Relaxed structures: amorphous SiO2/HfO2 with an oxide layer of 50% Sr and 50% U

Each slab has the added oxide between SiO2 below and HfO2 above. Learned potentials melted, quenched and relaxed it. DFT then relaxed only its middle, for up to 12 steps.

A slab (Hf24O112Si24Sr4U4), relaxed in r2SCAN:
168
Lattice="10.5 0 0 0 10.5 0 0 0 30" pbc="T T F"
O 7.008 1.477 5.419
O 7.602 4.289 5.452
O 7.91 9.407 5.504
O 3.692 1.853 5.619
O 3.615 4.779 5.719
O 8.846 6.849 5.677
O 2.352 7.379 5.795
O 5.194 10.15 5.823
O 0.074 8.82 6.027
O 2.514 9.981 6.121
Si 6.789 10.482 6.063
Si 7.038 2.917 6.189
Si 9.007 8.393 6.23
Si 7.943 5.652 6.324
Si 3.836 0.393 6.373
Si 3.943 3.288 6.374
Si 2.973 6.073 6.542
Si 1.629 8.667 6.515
O 6.534 6.389 6.636
O 5.534 3.272 6.729
O 1.665 5.462 7.293
O 8.116 2.613 7.355
O 4.109 6.675 7.548
O 2.869 3.189 7.603
O 8.678 5.124 7.688
O 6.96 10.434 7.684
O 8.649 8.45 7.828
O 0.127 3.354 7.907
O 3.984 0.674 7.978
Si 5.672 6.67 7.968
Si 1.584 4.051 8.071
O 1.655 8.47 8.141
Si 9.042 3.619 8.203
Si 7.398 9.168 8.604
O 6.181 8.06 8.663
O 5.913 5.393 8.936
Si 3.818 0.985 9.518
O 1.908 4.255 9.661
Si 1.946 8.386 9.715
O 8.613 3.55 9.787
O 2.292 1.441 9.851
O 4.795 2.256 9.851
O 3.511 8.056 9.929
O 8.007 9.508 10.035
O 1.137 7.167 10.404
O 1.403 9.709 10.412
O 4.266 10.276 10.45
Si 5.995 5.703 10.571
O 10.041 0.668 10.885
Si 1.224 0.799 10.939
O 10.045 5.293 10.944
O 7.573 5.851 10.866
Si 8.609 4.613 11.038
Si 4.482 8.713 11.11
Si 1.946 3.703 11.179
Si 8.809 10.193 11.231
Si 4.853 2.856 11.34
O 5.188 6.952 11.257
O 5.573 4.316 11.353
O 0.865 2.552 11.476
Si 0.658 6.226 11.588
O 3.367 3.246 11.843
O 7.749 0.733 11.912
O 5.85 9.35 11.899
O 1.806 5.125 12.057
O 5.424 1.699 12.34
O 3.401 8.651 12.429
O 9.261 9.21 12.449
Si 6.287 0.297 12.499
O 1.865 0.51 12.46
O 8.368 3.984 12.521
O 0.241 6.957 12.949
Sr 9.684 1.971 13.195
Si 2.588 9.816 13.244
Sr 3.898 5.971 13.25
O 6.475 0.058 14.084
O 1.451 9.082 14.168
O 5.95 5.155 14.258
U 9.81 8.342 14.267
O 3.544 10.354 14.447
O 8.232 7.155 14.469
U 7.784 4.821 14.61
O 0.966 2.853 14.678
O 9.779 4.887 14.902
O 8.024 2.594 15.065
O 9.374 10.446 15.26
O 3.707 7.439 15.375
Hf 5.182 0.534 15.46
O 4.822 2.412 15.765
O 0.186 7.633 15.796
O 2.81 4.54 15.971
U 0.804 4.042 16.1
U 2.549 8.656 16.199
Hf 8.535 1.252 16.403
O 7.434 5.074 16.496
O 4.382 9.838 16.859
O 6.728 0.43 16.96
O 9.816 2.834 17.082
O 1.416 9.923 17.089
Hf 3.778 3.168 17.183
O 1.855 2.615 17.352
Sr 5.758 6.546 17.43
O 2.095 7.222 17.558
O 0.469 4.816 18.213
O 9.432 0.836 18.44
O 4.52 4.576 18.426
O 4.159 1.468 18.492
O 9.748 8.136 18.572
Hf 5.578 10.375 18.649
O 4.869 8.385 18.781
Hf 0.363 2.692 18.935
Hf 0.363 9.84 18.903
Hf 0.682 6.653 19.025
O 7.299 6.556 19.406
O 6.723 1.678 19.493
O 1.364 0.98 19.587
O 1.724 8.676 19.706
O 7.257 9.637 19.713
O 2.1 3.308 19.951
O 2.279 6.275 20.122
Hf 8.405 7.926 20.127
Hf 8.324 0.911 20.202
Hf 3.214 1.477 20.243
Sr 7.202 4.277 20.158
Hf 3.541 4.724 20.217
Hf 3.562 8.06 20.201
O 9.497 2.742 20.444
O 4.289 10.123 20.567
O 4.693 6.371 20.747
O 9.922 6.558 20.659
O 9.737 9.857 20.686
O 4.559 2.985 20.774
O 3.294 1.177 22.338
O 8.544 1.16 22.337
O 3.295 4.671 22.331
O 8.544 4.661 22.332
O 3.294 8.179 22.335
O 8.544 8.164 22.336
O 0.574 1.17 22.534
O 5.824 1.168 22.531
O 0.573 4.668 22.533
O 5.823 4.668 22.527
O 0.571 8.173 22.535
O 5.823 8.171 22.529
Hf 4.708 2.919 22.817
Hf 9.959 2.917 22.819
Hf 4.712 6.42 22.813
Hf 9.961 6.417 22.818
Hf 4.707 9.92 22.82
Hf 9.957 9.92 22.822
Hf 2.044 1.173 23.925
Hf 7.293 1.163 23.922
Hf 2.049 4.67 23.92
Hf 7.296 4.663 23.917
Hf 2.046 8.174 23.922
Hf 7.295 8.164 23.92
O 0.898 2.922 24.349
O 3.342 2.926 24.293
O 6.147 2.916 24.344
O 8.588 2.912 24.29
O 0.904 6.422 24.344
O 3.345 6.423 24.286
O 6.151 6.417 24.341
O 8.593 6.407 24.291
O 3.339 9.924 24.295
O 6.146 9.916 24.348
O 8.588 9.909 24.296
O 0.897 9.925 24.351

A slab (Hf24O112Si24Sr4U4), relaxed in r2SCAN:
168
Lattice="10.5 0 0 0 10.5 0 0 0 30" pbc="T T F"
O 0.666 5.363 5.284
O 9.705 2.914 5.366
O 4.953 0.424 5.724
O 2.442 7.147 5.653
O 10.183 0.298 5.793
O 7.594 1.298 5.804
O 0.193 8.203 5.89
O 2.316 9.972 5.89
Si 9.18 1.547 6.142
Si 10.303 4.247 6.099
O 4.221 5.457 6.132
Si 0.956 6.766 6.107
O 5.508 2.968 6.259
Si 6.073 1.426 6.406
O 6.653 5.391 6.397
O 4.506 8.368 6.352
Si 0.749 9.684 6.356
Si 3.874 9.891 6.427
O 9.153 5.271 6.558
Si 3.725 6.947 6.589
Si 5.353 4.503 6.776
O 0.578 3.699 7.42
Si 7.882 5.614 7.402
O 9.308 1.839 7.741
O 0.909 6.389 7.706
O 6.154 0.969 7.972
O 0.769 9.697 7.989
O 3.804 10.355 7.991
O 7.91 7.113 8.053
O 3.369 6.848 8.185
O 5.13 4.514 8.397
Si 10.492 2.656 8.516
O 7.689 4.542 8.624
Si 4.909 0.551 8.941
O 1.204 1.643 8.894
Si 2.011 6.292 8.892
Si 0.98 0.085 9.307
Si 6.317 4.754 9.488
O 2.189 4.837 9.582
Si 7.68 7.17 9.708
O 5.308 9.645 9.657
O 9.94 3.332 9.864
O 6.304 6.319 9.911
O 1.551 7.364 10.024
O 4.726 1.555 10.201
O 2.294 10.173 10.164
O 10.226 10.464 10.358
O 8.889 6.478 10.548
O 7.454 8.573 10.459
O 6.362 3.915 10.846
Si 6.017 9.126 10.991
Si 2.494 4.497 11.152
Si 10.22 3.32 11.458
O 3.891 3.829 11.459
Si 1.698 7.231 11.625
O 1.317 3.532 11.693
Si 5.081 1.112 11.767
O 5.039 8.098 11.752
Si 2.45 10.123 11.751
O 6.263 0.009 11.856
Si 10.117 0.356 11.947
O 2.624 5.941 11.88
O 9.69 1.922 12.091
Si 5.36 3.903 12.144
Si 9.366 6.172 12.073
O 9.47 4.548 12.181
O 3.721 0.4 12.326
O 0.274 6.954 12.288
O 2.355 8.574 12.274
O 1.177 0.316 12.501
O 5.525 2.363 12.697
O 9.293 9.816 12.843
O 5.603 5.061 13.219
O 8.522 6.659 13.34
U 4.733 7.319 13.775
O 6.528 8.161 13.896
O 3.009 6.65 14.3
U 8.702 8.566 14.538
O 4.066 9.088 14.707
Sr 1.792 9.89 14.863
Sr 7.22 5.421 15.191
O 0.223 8.081 15.267
O 1.715 1.725 15.619
O 8.739 10.236 15.581
O 10.454 5.215 15.702
O 4.466 2.042 15.826
O 5.213 6.977 15.795
O 8.191 7.505 15.98
Sr 6.846 1.518 16.258
U 1.3 6.299 16.257
Hf 4.485 8.699 16.64
O 6.536 3.973 16.881
O 2.595 7.48 16.888
U 3.017 2.004 16.975
O 6.01 9.841 16.987
O 3.023 10.194 16.97
O 2.5 4.634 17.073
Sr 9.667 10.18 18.049
O 1.666 1.374 18.41
O 0.439 6.323 18.354
O 7.582 0.976 18.507
O 4.332 3.281 18.665
Hf 6.362 4.454 18.738
O 4.48 0.783 18.775
O 8.248 3.46 18.844
O 4.399 8.66 18.793
O 7.897 8.798 18.848
O 1.101 9 18.825
Hf 6.288 9.997 19.042
O 0.972 3.813 19.103
Hf 2.878 4.717 19.092
Hf 2.752 10.065 19.139
O 7.729 5.931 19.165
Hf 9.689 4.843 19.305
O 4.826 5.795 19.269
O 9.856 1.085 20.079
Hf 0.872 7.567 20.22
Hf 8.054 2.014 20.267
O 2.537 6.319 20.252
Hf 8.124 7.556 20.347
Hf 4.535 2.045 20.385
Hf 0.994 2.193 20.355
Hf 4.333 7.393 20.379
O 6.227 3.43 20.626
O 6.265 0.826 20.659
O 2.691 0.946 20.657
O 9.806 6.254 20.67
O 6.184 8.416 20.749
O 2.876 3.509 20.803
O 2.769 8.742 20.808
O 9.743 8.739 20.826
O 9.722 3.494 20.893
O 0.991 2.3 22.476
O 4.494 2.298 22.471
O 7.992 2.302 22.471
O 4.494 7.549 22.469
O 1 7.551 22.458
O 7.993 7.551 22.462
O 0.999 4.826 22.66
O 4.497 4.825 22.661
O 7.997 4.829 22.659
O 0.997 10.081 22.655
O 4.498 10.077 22.668
O 7.995 10.079 22.662
Hf 2.746 8.963 22.947
Hf 9.746 8.966 22.941
Hf 2.747 3.71 22.955
Hf 6.247 3.712 22.95
Hf 9.745 3.714 22.956
Hf 6.247 8.963 22.952
Hf 0.999 6.303 24.044
Hf 7.998 6.301 24.047
Hf 0.996 1.045 24.056
Hf 4.497 1.048 24.057
Hf 7.997 1.05 24.055
Hf 4.498 6.296 24.051
O 2.746 2.342 24.431
O 6.244 2.343 24.426
O 9.74 2.346 24.433
O 2.741 7.594 24.422
O 6.25 7.591 24.424
O 9.748 7.597 24.412
O 2.749 5.152 24.476
O 6.248 5.15 24.475
O 9.748 5.157 24.474
O 2.743 10.4 24.475
O 6.249 10.4 24.483
O 9.749 10.402 24.472

A slab (Hf24O112Si24Sr4U4), relaxed in r2SCAN:
168
Lattice="10.5 0 0 0 10.5 0 0 0 30" pbc="T T F"
O 6.724 8.22 5.144
O 9.567 7.525 5.166
O 1.742 6.793 5.621
O 4.538 7.1 5.665
Si 8.147 7.855 5.934
Si 0.199 6.823 6.144
Si 5.357 8.448 6.083
O 7.968 3.675 6.314
O 10.166 5.298 6.393
Si 3.17 6.574 6.394
O 4.016 9.436 6.425
O 6.979 1.038 6.606
O 5.403 3.307 6.594
O 3.407 5.007 6.645
O 8.493 9.266 6.716
O 7.877 6.436 6.778
Si 6.842 2.643 6.942
Si 8.683 5.002 7
O 6.141 8.973 7.44
Si 7.304 10.127 7.427
O 0.11 7.643 7.546
Si 4.506 4.257 7.561
O 3.148 7.397 7.798
Si 3.329 9.028 7.873
O 1.824 9.548 8.123
O 5.345 5.358 8.474
O 6.963 2.756 8.552
O 3.683 3.305 8.572
O 8.854 4.557 8.573
Si 0.592 8.653 8.71
O 7.638 0.006 8.954
O 9.391 1.949 9.199
O 4.172 9.455 9.189
O 10.077 9.801 9.193
Si 8.334 3.185 9.32
Si 9.028 0.429 9.661
O 1.554 8.05 9.939
Si 5.081 5.927 10
Si 3.547 3.454 10.209
Si 3.174 8.52 10.341
O 2.047 4.001 10.362
O 3.96 7.05 10.408
O 6.468 6.457 10.661
O 4.558 4.609 10.782
O 7.905 3.152 10.886
O 8.701 0.552 11.236
O 3.885 2.208 11.219
O 10.364 5.065 11.296
Si 0.931 3.798 11.519
O 0.506 2.313 11.706
O 6.253 1.162 11.796
Si 7.775 1.766 11.802
O 3.038 9.105 11.8
O 8.621 6.939 12.111
Si 7.024 6.734 12.152
Si 4.956 1.895 12.484
Si 9.93 6.053 12.517
Sr 1.91 0.659 12.789
O 1.683 4.34 12.919
O 6.132 7.855 12.925
Sr 2.897 6.888 13.02
O 5.73 3.197 13.132
O 6.895 5.409 13.09
O 0.49 7.148 13.057
O 8.192 2.263 13.285
O 10.223 9.85 13.316
O 4.145 1.256 13.702
O 9.74 4.957 13.8
U 7.31 3.864 14.289
Si 0.769 4.328 14.306
Si 5.782 8.259 14.486
O 4.263 8.86 14.58
U 10.301 8.659 14.69
O 6.788 9.44 14.948
O 1.839 9.465 14.947
O 1.571 5.545 15.045
O 0.615 2.972 15.074
O 8.739 7.467 15.192
O 5.698 6.913 15.364
O 5.493 4.074 15.514
O 7.79 2.863 15.762
Si 3.179 9.073 15.819
O 9.182 10.181 15.935
Sr 4.928 1.707 16.297
Si 7.638 9.797 16.291
O 3.054 7.61 16.508
O 0.323 7.774 16.486
Sr 9.893 2.111 16.878
Hf 1.698 6.172 16.9
O 3.569 10.176 16.941
O 3.416 4.989 17.048
U 5.285 5.485 16.969
O 6.905 0.499 17.09
O 7.304 5.535 17.053
Hf 8.959 6.985 17.238
O 10.282 5.359 17.256
O 7.532 8.624 17.423
O 5.641 3.701 18.388
O 1.125 3.169 18.661
O 9.599 8.233 18.801
O 5.097 0.979 18.92
O 8.729 3.403 18.939
O 5.568 6.266 18.929
O 1.833 8.677 18.939
O 8.914 0.535 19.016
O 1.685 0.662 19.011
O 1.644 5.936 18.969
O 5.208 8.922 18.999
Hf 6.827 10.173 19.029
O 8.689 5.986 19.145
Hf 3.509 10.068 19.168
Hf 10.457 4.62 19.289
Hf 7.087 4.676 19.388
Hf 0.108 9.921 19.452
Hf 1.717 2.227 20.406
O 7.222 8.569 20.412
Hf 8.745 2.042 20.531
Hf 5.09 2.254 20.514
O 3.428 3.259 20.48
U 1.907 7.317 20.513
Hf 5.401 7.483 20.498
Hf 8.855 7.406 20.577
O 6.926 3.266 20.782
O 3.554 8.612 20.757
O 3.525 0.735 20.945
O 7.003 0.734 20.852
O 10.448 3.289 20.891
O 10.488 0.746 21.014
O 0.064 6.005 20.974
O 7.011 6.054 21.034
O 3.54 6.152 20.981
O 0.158 8.586 20.995
O 1.77 1.908 22.66
O 5.282 1.909 22.657
O 8.775 1.915 22.657
O 1.778 7.158 22.652
O 5.273 7.16 22.654
O 8.774 7.163 22.651
O 1.776 4.628 22.848
O 5.275 4.63 22.844
O 1.773 9.88 22.849
O 8.774 9.886 22.848
O 8.775 4.635 22.852
O 5.274 9.882 22.854
Hf 0.024 0.5 23.141
Hf 3.524 0.495 23.14
Hf 7.024 0.501 23.142
Hf 0.026 5.747 23.135
Hf 3.525 5.746 23.135
Hf 7.024 5.749 23.134
Hf 1.774 3.161 24.243
Hf 5.276 3.163 24.239
Hf 8.774 3.162 24.243
Hf 1.773 8.408 24.238
Hf 5.273 8.409 24.241
Hf 8.773 8.413 24.236
O 0.022 1.867 24.618
O 3.526 1.866 24.609
O 7.028 1.868 24.617
O 0.026 7.116 24.606
O 3.525 7.114 24.61
O 7.023 7.117 24.609
O 0.025 4.31 24.666
O 3.525 4.308 24.665
O 7.022 4.311 24.664
O 0.022 9.558 24.665
O 3.521 9.556 24.668
O 7.024 9.559 24.667

A slab (Hf24O112Si24Sr4U4), relaxed in r2SCAN:
168
Lattice="10.5 0 0 0 10.5 0 0 0 30" pbc="T T F"
O 8.241 4.316 5.28
O 5.349 4.508 5.412
O 0.232 5.026 5.399
O 10.277 2.437 5.801
O 2.716 5.594 5.813
O 0.695 7.567 5.869
Si 9.689 3.949 5.985
O 0.072 10.287 6.048
Si 6.854 4.629 6.094
O 8.18 1.117 6.242
Si 1.188 6.043 6.217
O 2.595 9.152 6.228
Si 3.985 4.705 6.338
O 5.634 1.477 6.461
Si 0.996 9.025 6.536
Si 9.772 1.103 6.6
O 3.477 3.138 6.576
O 6.851 6.189 6.604
O 5.046 8.304 7.041
Si 7.044 1.832 7.156
O 6.988 3.467 7.246
Si 4.295 1.884 7.274
Si 3.743 9.258 7.378
Si 5.669 6.847 7.544
O 3.729 0.395 7.591
O 9.613 4.097 7.612
O 4.532 5.652 7.588
O 0.929 5.877 7.828
O 0.747 9.041 8.147
O 9.845 1.242 8.251
O 7.288 1.22 8.652
O 4.702 2.615 8.658
Si 10.188 5.199 8.651
O 3.22 8.6 8.771
O 8.946 6.193 8.935
O 6.398 7.083 8.969
Si 1.772 8.877 9.388
Si 8.683 1.181 9.463
Si 7.643 6.503 9.819
O 0.381 4.497 9.957
O 1.3 7.511 10.084
Si 4.183 2.885 10.202
O 9.012 10.275 10.267
O 3.057 4.123 10.399
O 8.355 2.492 10.453
O 7.321 5.078 10.498
O 1.911 10.046 10.485
O 3.376 1.638 10.846
O 8.021 7.74 10.781
O 5.629 3.154 10.879
Si 7.196 3.551 11.042
Si 1.585 4.472 11.055
Si 8.848 9.011 11.32
O 5.87 10.391 11.312
Si 2.596 0.465 11.665
Si 1.179 7.444 11.679
O 1.392 5.842 11.949
O 10.266 8.298 11.946
O 1.361 3.443 12.294
O 1.207 0.91 12.468
O 2.395 8.069 12.494
O 7.418 3.683 12.642
O 8.147 9.595 12.634
O 3.545 10.385 12.828
Si 0.648 2.266 13.133
U 6.083 10.47 13.091
O 9.555 2.305 13.27
O 5.286 1.895 13.517
O 9.882 5.05 13.762
O 5.145 8.704 13.964
Sr 9.854 9.251 14.309
U 8.506 3.925 14.374
U 3.181 8.593 14.425
O 4.578 4.212 14.63
O 1.093 2.464 14.736
Sr 1.79 5.233 14.7
O 6.91 0.211 14.814
Si 5.078 2.716 14.884
O 7.279 5.406 14.856
O 1.41 7.801 14.887
O 3.785 6.631 15.068
O 1.091 10.425 15.524
O 6.611 2.749 15.624
Hf 5.452 5.772 15.73
Si 0.517 1.364 15.843
O 4.018 1.942 15.873
O 9.374 1.291 15.961
O 9.562 4.148 16.261
O 9.381 8.245 16.306
O 3.502 9.123 16.268
Hf 7.498 1.25 16.709
O 6.352 7.26 16.849
O 1.049 1.818 17.344
O 5.11 4.693 17.315
O 0.966 5.82 17.255
Sr 1.093 8.543 17.329
O 7.008 10.027 17.409
Hf 7.915 8.238 17.507
Hf 3.242 1.682 17.637
U 9.972 5.07 18.094
Sr 4.859 8.785 18.327
O 5.093 1.413 18.35
O 8.268 1.978 18.475
O 2.839 10.414 18.54
O 8.213 4.505 18.57
O 9.085 6.926 18.724
O 3.03 3.299 18.861
O 3.646 6.613 18.896
O 9.513 10.04 18.87
Hf 10.234 1.377 18.975
Hf 4.751 4.926 19.208
O 10.408 3.351 19.462
O 7.061 8.453 19.526
Si 5.325 1.622 19.948
O 1.375 8.479 19.939
O 5.962 3.147 20.057
O 1.124 5.376 20.063
O 6.228 5.86 20.051
O 1.276 1.381 20.33
Hf 8.03 3.228 20.263
O 6.417 0.582 20.413
Hf 7.918 6.75 20.446
Hf 2.459 6.859 20.448
Hf 8.087 10.017 20.369
Hf 1.864 3.517 20.48
Hf 2.403 10.098 20.463
O 3.961 1.388 20.836
O 9.031 1.47 20.86
O 3.514 4.883 20.944
O 3.753 8.58 20.926
O 8.857 4.954 20.969
O 9.041 8.403 21.068
O 2.556 3.216 22.576
O 7.805 3.21 22.577
O 2.554 6.711 22.576
O 7.804 6.713 22.576
O 2.554 10.21 22.575
O 7.804 10.212 22.577
O 5.083 3.211 22.774
O 10.335 3.211 22.772
O 5.083 6.713 22.771
O 10.333 6.707 22.773
O 5.084 10.212 22.773
O 10.331 10.21 22.773
Hf 3.972 1.461 23.057
Hf 9.22 1.461 23.059
Hf 3.969 4.962 23.059
Hf 9.22 4.959 23.059
Hf 3.969 8.462 23.058
Hf 9.219 8.458 23.058
Hf 1.307 3.21 24.163
Hf 6.557 3.211 24.163
Hf 1.307 6.708 24.163
Hf 6.556 6.711 24.162
Hf 1.306 10.209 24.16
Hf 6.558 10.211 24.164
O 2.604 1.462 24.528
O 7.854 1.464 24.534
O 2.603 4.964 24.535
O 7.851 4.962 24.531
O 2.604 8.461 24.533
O 7.855 8.461 24.535
O 0.162 1.461 24.585
O 5.412 1.461 24.588
O 0.16 4.959 24.589
O 5.41 4.963 24.586
O 0.163 8.459 24.583
O 5.412 8.463 24.585

A slab (Hf24O112Si24Sr4U4), relaxed in r2SCAN:
168
Lattice="10.5 0 0 0 10.5 0 0 0 30" pbc="T T F"
O 6.974 1.133 5.25
O 4.211 0.313 5.431
O 9.504 0.503 5.441
O 8.792 3.213 5.44
O 1.548 0.157 5.475
Si 8.408 1.641 5.839
O 10.424 8.464 5.968
Si 5.689 0.572 6.101
Si 2.854 0.858 6.147
O 9.564 5.928 6.088
Si 0.152 10.073 6.134
O 3.076 2.492 6.222
Si 8.686 4.574 6.386
O 7.142 5.053 6.367
O 6.045 9.573 6.595
Si 9.586 7.378 6.865
O 4.683 4.481 6.984
O 8.088 7.968 6.965
O 5.433 1.809 7.138
Si 4.251 2.934 7.283
Si 5.97 5.375 7.431
O 8.391 1.663 7.474
O 5.741 6.997 7.51
Si 6.633 8.383 7.508
O 2.651 0.529 7.757
O 0.504 2.255 7.812
O 0.215 10.229 7.77
O 9.149 4.119 7.879
Si 9.465 2.589 8.276
Si 1.196 0.878 8.391
O 10.138 7.206 8.399
O 3.826 2.789 8.823
O 6.43 4.784 8.867
O 6.766 9.087 8.95
O 9.298 2.322 9.835
Si 0.027 6.757 9.89
O 0.865 0.76 9.999
O 6.547 1.037 10.007
Si 7.225 10.061 10.145
O 1.015 5.497 10.213
O 8.835 10.257 10.271
Si 3.705 3.246 10.357
Si 6.11 4.805 10.456
O 9.113 6.266 10.538
O 0.738 8.065 10.473
Si 9.854 1.002 10.633
O 4.488 4.685 10.596
O 2.165 3.284 10.759
O 6.769 3.468 11.126
Si 6.099 1.978 11.245
O 4.495 2.159 11.26
O 6.664 6.11 11.297
Si 1.285 4.456 11.442
O 6.622 9.456 11.545
Si 8.228 6.309 11.863
Si 1.376 8.508 11.905
O 2.873 8.93 11.912
O 10.416 3.928 12.107
O 9.646 1.461 12.163
O 0.21 9.541 12.476
O 6.596 1.345 12.645
O 8.628 7.704 12.599
O 2.193 4.967 12.683
Sr 4.722 7.851 12.782
O 1.089 7.223 12.89
O 8.424 5.227 13.05
Si 6.772 10.24 13.03
Si 9.429 8.983 13.284
O 8.322 10.112 13.461
U 9.206 2.994 13.55
Si 1.875 6.128 13.795
O 5.748 9.595 14.018
O 3.289 6.587 14.384
O 0.215 2.539 14.515
O 9.889 8.416 14.736
O 8.068 2.017 14.948
O 0.706 5.724 14.883
U 9.166 6.392 15.028
O 7.361 7.107 14.969
O 8.988 4.494 15.423
O 5.269 4.565 15.913
Sr 4.177 2.144 16.333
O 2.767 4.176 16.291
O 8.193 10.234 16.303
Si 7.906 1.368 16.517
U 3.968 5.724 16.519
Sr 0.539 3.588 16.843
U 7.036 8.531 16.794
Sr 0.396 10.103 16.828
O 5.583 9.594 16.85
O 8.909 7.223 17.005
O 6.449 1.722 17.088
O 2.562 6.881 17.144
O 2.069 1.373 17.193
O 5.752 6.997 17.237
O 9.267 1.798 17.285
O 4.095 5.523 18.813
O 0.498 5.579 18.848
O 4.111 2.832 18.879
O 0.554 8.153 18.934
O 7.404 8.241 18.921
O 0.446 0.327 19.047
O 4.144 0.373 18.993
O 7.634 0.356 19.047
O 0.564 2.855 19.118
O 7.554 5.731 19.104
Hf 2.332 1.48 19.2
O 7.597 2.89 19.219
O 4.027 8.03 19.22
Hf 5.894 1.548 19.311
Hf 9.34 6.762 19.265
Hf 2.262 6.858 19.289
Hf 5.755 6.776 19.426
Hf 9.293 1.589 19.46
Hf 4.041 4.099 20.491
Hf 0.589 4.224 20.573
Hf 7.567 4.28 20.602
Hf 0.538 9.44 20.568
Hf 4.078 9.512 20.557
Hf 7.569 9.502 20.602
O 2.299 0.04 20.701
O 2.338 5.34 20.656
O 5.846 0.101 20.809
O 5.72 5.305 20.805
O 9.369 5.365 20.771
O 9.303 0.098 20.924
O 9.263 8.034 20.897
O 2.369 2.8 20.963
O 5.737 2.783 20.986
O 2.184 8.027 21.003
O 5.887 8.057 21.023
O 9.353 2.861 21.069
O 0.557 3.949 22.688
O 4.049 3.949 22.685
O 7.561 3.947 22.688
O 0.556 9.198 22.681
O 4.053 9.197 22.68
O 7.561 9.197 22.682
O 0.554 1.421 22.882
O 4.051 1.42 22.88
O 7.557 1.419 22.877
O 0.553 6.668 22.88
O 4.055 6.669 22.88
O 7.553 6.668 22.876
Hf 2.303 2.536 23.171
Hf 5.804 2.534 23.164
Hf 9.306 2.538 23.169
Hf 2.303 7.783 23.162
Hf 5.805 7.784 23.165
Hf 9.304 7.785 23.163
Hf 0.553 5.198 24.273
Hf 4.053 5.197 24.271
Hf 7.554 5.2 24.271
Hf 0.554 10.445 24.268
Hf 4.053 10.445 24.266
Hf 7.556 10.448 24.267
O 2.306 3.902 24.647
O 5.801 3.902 24.635
O 9.309 3.903 24.646
O 2.306 9.148 24.637
O 5.805 9.152 24.635
O 9.307 9.152 24.638
O 2.303 1.091 24.697
O 5.805 1.093 24.689
O 9.303 1.095 24.696
O 2.302 6.345 24.695
O 5.805 6.345 24.697
O 9.3 6.346 24.694
